Relaxed surfaces of OPtBi (P4/nmm)

Miller indices refer to the conventional cell with roughly a = 4.0 Å, c = 6.5 Å. A slab's termination, or an adsorbate's site, needn't be the most stable one. Unless it was free, the lattice is the bulk crystal's, which may come from another functional.

A (001) slab (8 Bi, 8 O and 8 Pt atoms), relaxed in r2SCAN with the first 12 atoms held:
24
Lattice="5.4706 0 0 0 5.4706 0 0 0 29.0449" pbc="T T F"
Pt 0 1.368 12.171
Pt 2.735 1.368 12.171
Pt 0 4.103 12.171
Pt 2.735 4.103 12.171
Bi 1.368 0 14.522
Bi 4.103 2.735 14.522
O 0 1.368 15.818
O 2.735 1.368 15.818
O 0 4.103 15.818
O 2.735 4.103 15.818
Bi 4.103 0 17.113
Bi 1.368 2.735 17.113
Bi 1.368 0 7.267
O 0.055 1.313 8.357
O 2.68 1.313 8.357
O 0.055 4.158 8.357
O 2.68 4.158 8.357
Bi 4.103 0 9.455
Bi 1.368 2.735 9.455
Pt 0.07 1.298 19.408
Pt 2.666 1.298 19.408
Pt 0.07 4.173 19.408
Pt 2.666 4.173 19.408
Bi 4.103 2.735 21.17

A (001) slab (4 Bi, 4 O and 4 Pt atoms), relaxed in r2SCAN with the first 5 atoms held:
12
Lattice="3.8683 0 0 0 3.8683 0 0 0 26.6938" pbc="T T F"
Pt 2.901 0.967 12.171
Pt 0.967 2.901 12.171
Bi 0.967 0.967 14.522
O 2.901 0.967 15.818
O 0.967 2.901 15.818
Bi 0.967 0.967 7.339
O 2.901 0.967 8.314
O 0.967 2.901 8.314
Bi 2.901 2.901 10.122
Bi 2.901 2.901 17.16
Pt 2.901 0.967 19.338
Pt 0.967 2.901 19.338
